Relaxed structures from a DFT study of interstitial H near the interface of SiO2 on the polar faces of GaN

They can include metastable forms and reference structures, such as a clean host or a free molecule. Learned potentials proposed many of the starting structures, and made any amorphous part.

A periodic cell (Ga79H7N75O73Si33, charge +1), relaxed in HSE06:
267
Lattice="11.4786 0 0 -0.4415 11.4701 0 0.483 -0.349 25.1699" pbc="T T T"
N 2.316 8.858 0.439
N 8.461 7.233 0.505
N 9.391 4.201 0.688
N 6.258 4.897 0.74
N 3.239 5.748 0.716
N 0.126 6.49 0.715
N 5.416 8.035 0.686
N 4.613 11.124 0.669
N 1.932 0.472 0.83
N 1.025 3.483 0.849
N 10.719 9.579 0.826
N 7.728 10.39 0.839
N 10.345 1.206 0.894
N 7.212 1.938 0.901
N 4.116 2.721 0.937
Ga 8.028 5.453 1.268
Ga 1.885 7.068 1.274
Ga 10.265 7.749 1.259
Ga 7.208 8.574 1.331
Ga 4.072 9.339 1.26
Ga 1.04 10.097 1.323
Ga 6.791 0.14 1.447
Ga 3.73 0.9 1.402
Ga 9.001 2.449 1.435
Ga 2.777 4.01 1.438
Ga 11.132 4.751 1.369
Ga 5.009 6.22 1.379
Ga 0.593 1.715 1.498
Ga 5.889 3.201 1.523
Ga 9.472 10.909 1.494
N 8.068 5.508 3.249
N 1.906 7.057 3.248
N 10.259 7.787 3.241
N 4.098 9.328 3.234
N 3.69 0.903 3.348
N 11.156 4.733 3.318
N 4.996 6.27 3.311
N 7.197 8.553 3.276
N 1.033 10.083 3.277
N 6.763 0.134 3.373
N 0.599 1.686 3.412
N 8.964 2.449 3.381
N 5.875 3.203 3.429
N 2.78 3.987 3.363
N 9.427 10.859 3.411
Ga 0.126 6.532 3.909
Ga 8.515 7.273 3.938
Ga 5.426 8.059 3.935
Ga 2.351 8.823 3.943
Ga 10.75 9.552 3.949
Ga 1.917 0.385 3.98
Ga 10.301 1.182 4.027
Ga 7.204 1.922 4.021
Ga 4.095 2.697 4.017
Ga 1.01 3.484 3.998
Ga 9.384 4.252 3.966
Ga 6.325 5.01 3.983
Ga 3.225 5.782 3.953
Ga 7.652 10.324 3.988
Ga 4.552 11.088 3.984
N 1.902 0.386 5.922
N 7.182 1.925 5.947
N 1.005 3.468 5.924
N 9.377 4.251 5.91
N 6.311 5.009 5.923
N 3.235 5.769 5.892
N 0.133 6.528 5.874
N 8.511 7.283 5.895
N 5.433 8.056 5.897
N 2.356 8.833 5.895
N 10.755 9.563 5.896
N 7.644 10.328 5.931
N 4.552 11.095 5.933
N 10.294 1.17 5.966
N 4.085 2.701 5.955
Ga 8.948 2.459 6.542
Ga 11.154 4.737 6.532
Ga 1.911 7.042 6.509
Ga 10.277 7.796 6.538
Ga 6.765 0.136 6.574
Ga 3.657 0.9 6.564
Ga 0.602 1.68 6.571
Ga 5.866 3.225 6.564
Ga 2.756 4.002 6.56
Ga 8.06 5.515 6.593
Ga 4.99 6.276 6.575
Ga 7.196 8.551 6.576
Ga 4.118 9.314 6.581
Ga 1.021 10.085 6.58
Ga 9.425 10.826 6.55
N 1.931 7.045 8.432
N 6.77 0.14 8.523
N 3.647 0.903 8.508
N 0.612 1.67 8.522
N 8.927 2.455 8.464
N 5.849 3.231 8.504
N 2.722 4.012 8.495
N 11.145 4.716 8.472
N 4.994 6.272 8.533
N 10.267 7.798 8.488
N 7.203 8.557 8.535
N 4.132 9.315 8.549
N 1.02 10.092 8.55
N 9.441 10.812 8.494
N 8.036 5.509 8.553
Ga 10.274 1.174 9.016
Ga 0.162 6.52 9.003
Ga 7.169 1.95 9.132
Ga 4.054 2.73 9.064
Ga 9.377 4.222 9.13
Ga 2.337 8.795 9.143
Ga 4.551 11.133 9.124
Ga 1.911 0.395 9.229
Ga 0.98 3.462 9.188
Ga 6.268 4.987 9.244
Ga 3.219 5.773 9.178
Ga 8.517 7.283 9.198
Ga 5.466 8.025 9.207
Ga 10.752 9.543 9.208
Ga 7.679 10.342 9.166
N 10.236 1.185 10.89
N 3.988 2.76 10.945
N 0.222 6.52 10.868
N 7.126 1.957 11.077
N 9.357 4.206 11.066
N 3.228 5.767 11.098
N 2.376 8.801 11.088
N 7.744 10.37 11.11
N 4.535 11.152 11.102
N 0.899 3.431 11.206
N 8.512 7.269 11.173
N 5.486 8.051 11.223
N 10.792 9.486 11.242
N 1.931 0.406 11.283
N 6.216 4.958 11.255
Ga 4.131 9.341 11.464
Ga 11.103 4.843 11.606
Ga 6.801 0.16 11.691
Ga 3.748 1.048 11.73
Ga 0.437 1.575 11.694
Ga 8.923 2.415 11.661
Ga 5.719 3.119 11.72
Ga 10.349 7.596 11.666
Ga 9.541 10.908 11.673
Ga 2.717 4 11.787
Ga 8.021 5.449 11.771
Ga 1.895 7 11.78
Ga 7.273 8.62 11.876
Ga 1.095 10.032 11.915
Ga 4.91 6.27 11.962
O 10.625 6.037 13.06
O 10.951 0.325 13.178
O 4.867 2.05 13.204
H 2.729 3.936 13.316
H 1.676 6.932 13.293
O 6.641 -0.161 13.431
O 8.944 1.993 13.422
O 8.184 5.299 13.56
O 7.41 8.949 13.665
O 1.464 9.754 13.66
O 4.761 6.397 13.787
Si 9.821 0.928 14.244
Si 9.601 5.574 14.248
Si 7.074 10.363 14.384
O 8.49 11.128 14.744
Si 4.937 2.414 14.808
O 6.035 3.624 14.891
O 10.133 4.253 14.985
O 3.11 8.054 14.963
Si 2.355 9.479 14.954
O 3.53 10.61 14.974
Si 3.906 6.66 15.13
O 3.489 2.892 15.342
O 2.809 5.461 15.335
O 9.603 6.82 15.283
O 10.574 1.675 15.463
O 5.407 1.181 15.731
O 0.965 3.489 15.708
O 6.1 10.232 15.689
Si 10.876 3.194 15.944
Si 2.477 4.003 15.942
O 7.353 5.82 16.043
Si 4.737 11.062 15.954
Si 6.756 4.297 16.176
O 1.482 9.588 16.3
Si 8.499 6.924 16.443
O 4.772 6.764 16.541
O 7.88 3.278 16.719
O 8.153 8.498 16.672
O 10.445 9.874 16.875
O 5.609 4.426 17.319
O 10.326 3.318 17.483
O 2.611 4.09 17.532
Si 0.446 9.59 17.503
Si 8.967 9.636 17.496
O 4.27 10.786 17.484
O 8.031 10.946 17.703
Si 5.256 5.92 17.857
O 9.095 6.453 17.872
Si 8.798 3.189 18.055
O 0.494 8.166 18.298
O 0.863 10.787 18.534
O 6.583 6.413 18.698
O 8.528 1.805 18.838
Si 2.731 4.863 18.921
O 4.048 5.809 18.922
Si 4.837 -0.174 18.998
Si 7.965 0.309 19.002
O 9.323 9.202 19.022
O 8.343 4.347 19.104
Si 8.117 5.954 19.064
O 3.949 1.168 19.222
O 1.443 5.799 19.205
O 6.374 0.277 19.253
Si 0.962 7.295 19.582
O 2.888 3.657 19.978
O 3.971 10.095 20.031
Si 1.139 -0.144 20.053
Si 3.082 2.09 20.237
O 2.239 8.046 20.237
O 1.613 1.392 20.27
Si 9.389 10.104 20.366
O 8.092 11.074 20.365
O 8.581 6.613 20.458
O 10.639 11.119 20.478
O 11.209 7.14 20.643
Si 2.811 9.379 20.933
O 1.616 10.458 21.057
Si 9.748 7.364 21.288
O 9.453 8.95 21.477
O 3.953 2.109 21.619
H 6.381 0.097 21.74
O 5.571 0.065 22.272
O 3.228 8.98 22.462
Si 4.853 1.514 22.768
O 9.643 6.777 22.822
O 5.676 8.985 23.417
O 6.048 2.253 23.522
O 4.93 4.468 23.505
O 11.061 4.608 23.52
O 1.166 7.608 23.493
O 9.835 2.233 23.609
O 8.373 4.391 23.61
O 2.348 5.011 23.576
O 1.212 1.188 23.728
O 6.975 6.587 23.655
O 7.766 -0.249 23.775
O 3.836 0.759 23.823
O 4.281 6.911 23.789
Si 2.299 8.68 23.784
O 8.291 8.669 23.832
O 9.906 10.691 23.813
Ga 0.785 5.877 23.93
Si 8.529 7.087 23.943
O 1.591 10.153 23.897
Si 9.808 3.773 24.035
Ga 6.622 4.056 23.97
Ga 5.603 10.672 23.959
Ga 10.925 0.911 24.097
Si 3.789 5.383 24.096
Si 5.731 7.572 24.093
Si 2.352 0.216 24.248
Si 8.454 10.2 24.245
H 7.678 1.543 25.049
H 1.519 3.086 24.998
H 11.156 9.349 24.981
H 4.691 2.398 25.096

A periodic cell (Ga79H7N75O73Si33, charge -1), relaxed in HSE06:
267
Lattice="11.4786 0 0 -0.4415 11.4701 0 0.483 -0.349 25.1699" pbc="T T T"
N 8.441 7.23 0.518
N 2.306 8.84 0.485
N 9.373 4.203 0.713
N 3.228 5.744 0.743
N 0.118 6.49 0.746
N 6.24 4.871 0.766
N 5.398 8.001 0.762
N 7.683 10.413 0.808
N 1.889 0.463 0.876
N 10.318 1.218 0.927
N 7.183 1.924 0.891
N 1.003 3.479 0.878
N 10.702 9.574 0.855
N 4.077 2.715 0.982
N 4.527 11.127 1.031
Ga 7.998 5.449 1.269
Ga 1.884 7.074 1.296
Ga 10.244 7.747 1.265
Ga 7.174 8.598 1.327
Ga 4.07 9.371 1.272
Ga 1.033 10.091 1.337
Ga 6.7 0.122 1.407
Ga 8.956 2.441 1.431
Ga 11.114 4.748 1.382
Ga 5.002 6.202 1.402
Ga 3.689 0.89 1.473
Ga 0.571 1.704 1.517
Ga 5.855 3.17 1.532
Ga 2.761 4.007 1.452
Ga 9.429 10.91 1.475
N 11.133 4.732 3.341
N 8.046 5.508 3.268
N 4.98 6.252 3.347
N 1.881 7.049 3.282
N 10.238 7.782 3.26
N 7.182 8.556 3.291
N 4.069 9.279 3.317
N 1.012 10.077 3.311
N 6.773 0.141 3.406
N 0.565 1.687 3.444
N 8.934 2.454 3.394
N 2.753 3.994 3.392
N 9.405 10.855 3.414
N 3.627 0.931 3.452
N 5.85 3.193 3.454
Ga 0.105 6.53 3.917
Ga 8.49 7.275 3.939
Ga 5.406 8.05 3.95
Ga 10.727 9.553 3.947
Ga 4.533 11.083 3.916
Ga 1.88 0.383 4.012
Ga 10.266 1.18 4.02
Ga 7.179 1.909 4.029
Ga 4.066 2.702 4.045
Ga 0.988 3.481 4.009
Ga 9.359 4.25 3.967
Ga 6.305 4.995 3.99
Ga 3.205 5.782 3.967
Ga 2.332 8.817 3.969
Ga 7.629 10.331 3.991
N 0.983 3.469 5.947
N 9.357 4.251 5.926
N 6.294 5.006 5.945
N 3.215 5.77 5.919
N 0.111 6.528 5.897
N 8.492 7.281 5.912
N 5.421 8.048 5.931
N 2.327 8.831 5.936
N 10.729 9.562 5.912
N 4.533 11.094 5.936
N 1.867 0.383 5.965
N 10.268 1.17 5.98
N 7.161 1.929 5.973
N 4.065 2.712 5.997
N 7.628 10.324 5.954
Ga 8.925 2.458 6.546
Ga 11.132 4.738 6.537
Ga 1.891 7.041 6.522
Ga 10.254 7.797 6.542
Ga 6.737 0.132 6.564
Ga 3.642 0.893 6.553
Ga 0.573 1.68 6.578
Ga 5.848 3.225 6.575
Ga 2.734 4.004 6.574
Ga 8.041 5.515 6.597
Ga 4.973 6.274 6.585
Ga 7.179 8.55 6.585
Ga 4.102 9.32 6.572
Ga 0.993 10.082 6.594
Ga 9.401 10.825 6.554
N 6.753 0.14 8.535
N 3.629 0.903 8.52
N 0.589 1.674 8.54
N 8.91 2.458 8.479
N 5.833 3.233 8.526
N 2.702 4.015 8.518
N 11.125 4.718 8.486
N 1.914 7.045 8.453
N 10.247 7.802 8.505
N 9.422 10.814 8.512
N 8.019 5.513 8.569
N 4.976 6.271 8.555
N 7.186 8.558 8.556
N 4.114 9.315 8.566
N 0.998 10.092 8.574
Ga 10.253 1.176 9.022
Ga 0.143 6.523 9.005
Ga 7.152 1.948 9.134
Ga 4.035 2.729 9.065
Ga 9.358 4.224 9.133
Ga 2.32 8.797 9.147
Ga 4.534 11.134 9.123
Ga 1.893 0.398 9.226
Ga 0.96 3.464 9.192
Ga 3.201 5.774 9.19
Ga 8.498 7.286 9.208
Ga 5.448 8.026 9.211
Ga 10.732 9.546 9.216
Ga 7.659 10.344 9.172
Ga 6.253 4.988 9.251
N 10.219 1.188 10.901
N 0.206 6.526 10.872
N 3.972 2.764 10.954
N 7.112 1.96 11.087
N 9.342 4.212 11.075
N 3.213 5.77 11.116
N 2.358 8.804 11.101
N 7.728 10.373 11.126
N 4.521 11.154 11.116
N 0.882 3.435 11.218
N 8.494 7.276 11.193
N 5.471 8.053 11.24
N 1.914 0.41 11.291
N 6.205 4.96 11.267
N 10.777 9.491 11.264
Ga 4.114 9.343 11.466
Ga 11.089 4.848 11.603
Ga 6.785 0.165 11.701
Ga 3.73 1.05 11.726
Ga 0.422 1.579 11.699
Ga 8.908 2.421 11.665
Ga 5.705 3.123 11.724
Ga 10.335 7.602 11.67
Ga 9.525 10.913 11.681
Ga 2.701 4.002 11.796
Ga 8.007 5.453 11.779
Ga 1.877 7.005 11.785
Ga 7.254 8.629 11.895
Ga 1.084 10.04 11.927
Ga 4.9 6.269 11.968
O 10.619 6.05 13.057
O 10.952 0.345 13.187
O 4.866 2.074 13.213
H 2.701 3.938 13.327
H 1.649 6.943 13.299
O 6.641 -0.127 13.448
O 8.947 2.016 13.433
O 8.184 5.302 13.57
O 7.371 8.969 13.689
O 1.472 9.793 13.677
O 4.776 6.354 13.799
Si 9.603 5.586 14.246
Si 9.822 0.948 14.25
Si 7.059 10.391 14.407
O 8.494 11.142 14.737
Si 4.946 2.451 14.811
O 6.044 3.662 14.876
O 3.168 8.086 14.882
Si 2.391 9.5 14.949
O 10.155 4.269 14.972
O 3.545 10.649 14.982
Si 3.915 6.675 15.125
O 3.501 2.938 15.343
O 9.611 6.837 15.274
O 2.796 5.5 15.357
O 10.577 1.696 15.468
O 5.414 1.226 15.74
O 0.977 3.506 15.715
O 6.1 10.286 15.724
Si 10.888 3.216 15.945
Si 2.484 4.033 15.962
O 7.339 5.889 16.019
Si 4.728 11.111 15.996
Si 6.761 4.358 16.152
O 1.555 9.53 16.317
Si 8.505 6.969 16.43
O 4.763 6.804 16.542
O 7.905 3.361 16.687
O 8.2 8.549 16.653
O 10.534 9.851 16.853
O 5.614 4.47 17.294
O 10.336 3.365 17.477
O 2.621 4.1 17.548
Si 0.517 9.562 17.523
Si 9.052 9.665 17.481
O 4.215 10.854 17.502
O 8.175 11.01 17.654
Si 5.253 5.955 17.856
O 9.091 6.482 17.854
Si 8.8 3.244 18.038
O 0.532 8.135 18.31
O 0.936 10.769 18.535
O 6.584 6.454 18.679
O 8.52 1.858 18.789
O 4.054 5.825 18.921
Si 8.039 0.332 18.959
Si 2.76 4.843 18.958
O 9.388 9.222 19.005
Si 4.897 -0.192 19.052
O 6.462 0.185 19.116
O 8.343 4.393 19.092
Si 8.115 6 19.057
O 1.459 5.765 19.245
O 4.066 1.163 19.361
Si 0.978 7.267 19.613
O 2.972 3.644 19.996
O 4.005 9.99 19.959
Si 1.236 -0.138 20.058
O 1.689 1.398 20.265
O 2.243 8.02 20.262
O 8.233 11.162 20.306
Si 3.176 2.086 20.368
O 8.576 6.667 20.438
Si 9.471 10.131 20.35
O 10.74 11.111 20.477
O 11.204 7.111 20.644
Si 2.865 9.35 20.939
O 1.703 10.46 21.056
H 6.601 9.323 21.21
Si 9.751 7.378 21.3
O 9.515 8.976 21.463
O 3.915 2.158 21.79
O 5.502 0.13 21.965
O 3.279 8.932 22.449
Ga 6.198 10.249 22.37
Si 4.926 1.352 22.789
O 9.608 6.757 22.806
O 4.968 4.54 23.511
O 1.214 7.607 23.507
O 7.4 11.137 23.486
O 6.05 2.215 23.581
O 9.873 2.251 23.623
O 11.049 4.644 23.557
O 2.362 5.014 23.598
O 8.357 4.397 23.651
O 6.938 6.655 23.672
O 5.607 9.137 23.75
O 1.224 1.154 23.762
O 4.252 6.957 23.843
Si 2.372 8.665 23.808
O 8.356 8.663 23.822
O 3.856 0.769 23.918
Si 8.504 7.082 23.949
O 1.66 10.135 23.917
O 9.954 10.671 23.911
Ga 6.602 3.96 23.983
Ga 0.807 5.888 23.961
Ga 10.939 0.907 24.125
Si 9.803 3.786 24.06
Si 3.804 5.403 24.117
Si 5.704 7.641 24.167
Si 8.443 10.209 24.21
Si 2.4 0.207 24.28
H 7.588 1.533 25.038
H 1.508 3.069 25.027
H 11.142 9.352 25.01
H 4.638 2.317 25.137

A periodic cell (Ga79H7N75O73Si33, net moment 1 μB), relaxed in HSE06:
267
Lattice="11.4786 0 0 -0.4415 11.4701 0 0.483 -0.349 25.1699" pbc="T T T"
N 8.436 7.238 0.507
N 2.31 8.841 0.488
N 9.373 4.209 0.698
N 3.233 5.749 0.729
N 0.116 6.49 0.729
N 6.244 4.873 0.752
N 5.404 7.992 0.775
N 10.704 9.572 0.839
N 7.697 10.409 0.811
N 1.885 0.458 0.869
N 10.32 1.219 0.907
N 7.184 1.929 0.875
N 1.006 3.481 0.863
N 4.084 2.724 0.965
N 4.537 11.114 1.077
Ga 8 5.455 1.262
Ga 1.875 7.062 1.291
Ga 10.243 7.745 1.257
Ga 7.187 8.588 1.333
Ga 4.046 9.283 1.293
Ga 1.026 10.083 1.334
Ga 6.789 0.144 1.427
Ga 8.969 2.453 1.418
Ga 2.757 4.02 1.44
Ga 11.114 4.751 1.372
Ga 5.004 6.189 1.402
Ga 3.633 0.946 1.476
Ga 0.564 1.712 1.508
Ga 5.863 3.182 1.527
Ga 9.449 10.912 1.471
N 10.239 7.784 3.25
N 11.135 4.732 3.328
N 8.046 5.51 3.258
N 4.979 6.257 3.341
N 1.886 7.052 3.272
N 7.183 8.559 3.289
N 4.075 9.31 3.293
N 1.011 10.078 3.302
N 6.751 0.137 3.384
N 3.645 0.918 3.422
N 0.571 1.687 3.43
N 8.934 2.452 3.378
N 5.852 3.196 3.443
N 2.757 3.991 3.377
N 9.404 10.859 3.405
Ga 0.105 6.531 3.915
Ga 8.495 7.274 3.941
Ga 10.725 9.552 3.949
Ga 1.877 0.381 4.009
Ga 10.27 1.183 4.021
Ga 7.182 1.919 4.028
Ga 4.071 2.709 4.043
Ga 0.989 3.484 4.006
Ga 9.361 4.252 3.963
Ga 6.309 5.001 3.992
Ga 3.205 5.781 3.969
Ga 5.413 8.05 3.95
Ga 2.325 8.819 3.968
Ga 7.634 10.327 3.993
Ga 4.532 11.087 3.989
N 0.985 3.47 5.938
N 9.357 4.251 5.916
N 6.294 5.006 5.939
N 3.215 5.77 5.913
N 0.112 6.529 5.888
N 8.492 7.284 5.907
N 5.418 8.053 5.92
N 2.332 8.834 5.924
N 10.731 9.564 5.906
N 7.625 10.329 5.944
N 1.874 0.386 5.952
N 10.27 1.171 5.971
N 7.161 1.926 5.961
N 4.065 2.707 5.984
N 4.534 11.097 5.95
Ga 8.928 2.46 6.547
Ga 11.133 4.738 6.537
Ga 1.891 7.042 6.522
Ga 10.255 7.798 6.545
Ga 6.745 0.136 6.583
Ga 3.637 0.9 6.573
Ga 0.575 1.682 6.58
Ga 5.849 3.226 6.577
Ga 2.733 4.005 6.576
Ga 8.043 5.516 6.599
Ga 4.973 6.275 6.587
Ga 7.179 8.552 6.587
Ga 4.1 9.315 6.59
Ga 0.995 10.084 6.596
Ga 9.403 10.828 6.557
N 1.915 7.047 8.447
N 6.753 0.142 8.538
N 3.629 0.904 8.523
N 0.591 1.673 8.534
N 8.909 2.458 8.473
N 5.832 3.232 8.52
N 2.703 4.014 8.513
N 11.126 4.718 8.48
N 4.976 6.274 8.549
N 10.248 7.803 8.5
N 9.422 10.814 8.507
N 8.02 5.514 8.563
N 7.185 8.56 8.55
N 4.115 9.317 8.566
N 1 10.094 8.569
Ga 10.254 1.177 9.025
Ga 0.143 6.523 9.007
Ga 7.153 1.951 9.142
Ga 4.036 2.732 9.074
Ga 9.359 4.225 9.135
Ga 4.534 11.136 9.137
Ga 1.892 0.4 9.238
Ga 0.96 3.464 9.197
Ga 3.201 5.776 9.191
Ga 8.498 7.287 9.21
Ga 5.449 8.027 9.22
Ga 2.319 8.798 9.155
Ga 10.733 9.546 9.221
Ga 7.662 10.344 9.179
Ga 6.253 4.989 9.253
N 10.219 1.188 10.899
N 0.207 6.526 10.87
N 3.972 2.765 10.956
N 7.112 1.961 11.088
N 9.342 4.212 11.072
N 3.213 5.771 11.113
N 2.359 8.805 11.102
N 7.728 10.373 11.127
N 4.521 11.155 11.12
N 0.881 3.434 11.216
N 8.494 7.276 11.189
N 5.47 8.054 11.24
N 1.915 0.412 11.292
N 6.205 4.96 11.263
N 10.777 9.491 11.261
Ga 4.114 9.344 11.48
Ga 11.089 4.848 11.606
Ga 6.786 0.166 11.708
Ga 3.733 1.054 11.74
Ga 0.42 1.578 11.71
Ga 8.909 2.422 11.668
Ga 5.705 3.124 11.731
Ga 10.335 7.6 11.675
Ga 9.526 10.915 11.685
Ga 2.7 4.003 11.799
Ga 8.007 5.454 11.78
Ga 1.877 7.004 11.788
Ga 7.255 8.628 11.9
Ga 1.083 10.04 11.932
Ga 4.899 6.268 11.972
O 10.615 6.052 13.055
O 10.956 0.349 13.184
O 4.862 2.07 13.212
H 2.7 3.941 13.329
H 1.647 6.939 13.3
O 8.944 2.011 13.432
O 6.638 -0.134 13.451
O 8.184 5.3 13.568
O 7.371 8.964 13.691
O 1.472 9.79 13.678
O 4.775 6.346 13.799
Si 9.602 5.584 14.248
Si 9.822 0.947 14.253
Si 7.06 10.386 14.411
O 8.498 11.136 14.732
Si 4.943 2.448 14.814
O 6.044 3.657 14.874
O 3.169 8.079 14.876
Si 2.393 9.494 14.949
O 10.156 4.263 14.966
O 3.548 10.643 14.979
Si 3.916 6.67 15.128
O 3.498 2.935 15.344
O 9.612 6.833 15.276
O 2.799 5.495 15.367
O 10.578 1.694 15.469
O 5.414 1.223 15.738
O 0.977 3.506 15.72
O 6.102 10.284 15.729
Si 10.887 3.215 15.947
Si 2.484 4.028 15.971
O 7.344 5.877 16.021
Si 4.727 11.108 15.993
Si 6.761 4.347 16.155
O 1.559 9.523 16.318
Si 8.505 6.96 16.433
O 4.766 6.804 16.542
O 7.899 3.345 16.693
O 8.198 8.541 16.655
O 10.534 9.84 16.85
O 5.611 4.466 17.293
O 10.333 3.363 17.477
Si 0.517 9.552 17.519
Si 9.053 9.656 17.479
O 4.207 10.862 17.5
O 2.622 4.087 17.558
O 8.179 11.002 17.658
Si 5.254 5.951 17.854
O 9.093 6.476 17.857
Si 8.8 3.234 18.041
O 0.534 8.125 18.309
O 0.932 10.757 18.536
O 6.584 6.448 18.681
O 8.529 1.848 18.8
O 4.055 5.822 18.922
Si 4.897 -0.187 19.046
Si 8.04 0.325 18.96
Si 2.765 4.837 18.963
O 9.393 9.212 19.004
O 6.462 0.185 19.116
O 8.341 4.384 19.095
Si 8.114 5.99 19.056
O 1.464 5.758 19.257
O 4.071 1.164 19.384
Si 0.979 7.26 19.611
O 2.984 3.644 20.014
O 4.012 9.994 19.959
Si 1.228 -0.14 20.052
O 1.675 1.399 20.255
O 2.239 8.022 20.268
Si 9.468 10.123 20.346
O 8.217 11.139 20.313
Si 3.161 2.083 20.373
O 8.574 6.657 20.441
O 10.733 11.108 20.482
O 11.207 7.108 20.65
Si 2.864 9.356 20.923
O 1.705 10.47 21.057
Si 9.749 7.375 21.29
H 6.582 9.265 21.314
O 9.508 8.971 21.464
O 3.861 2.128 21.826
O 5.515 0.144 21.967
O 3.295 8.947 22.439
Ga 6.177 10.256 22.412
Si 4.913 1.35 22.791
O 9.604 6.768 22.809
O 7.805 -0.314 23.547
O 4.983 4.579 23.485
O 11.05 4.643 23.54
O 1.229 7.601 23.501
O 6.017 2.225 23.601
O 9.867 2.254 23.616
O 8.352 4.406 23.638
O 2.368 5.016 23.59
O 1.241 1.15 23.749
O 6.921 6.697 23.661
O 4.242 6.988 23.846
Si 2.388 8.658 23.786
O 8.335 8.683 23.819
Ga 0.807 5.884 23.939
Si 8.496 7.101 23.937
O 5.559 9.204 23.869
O 1.658 10.118 23.921
O 9.946 10.684 23.89
O 3.894 0.708 23.956
Si 9.8 3.792 24.042
Ga 6.6 3.97 23.964
Ga 10.948 0.916 24.099
Si 3.808 5.419 24.1
Si 5.693 7.671 24.181
Si 8.444 10.223 24.209
Si 2.402 0.191 24.268
H 7.594 1.535 25.021
H 1.51 3.074 25.012
H 11.149 9.348 24.994
H 4.661 2.337 25.12
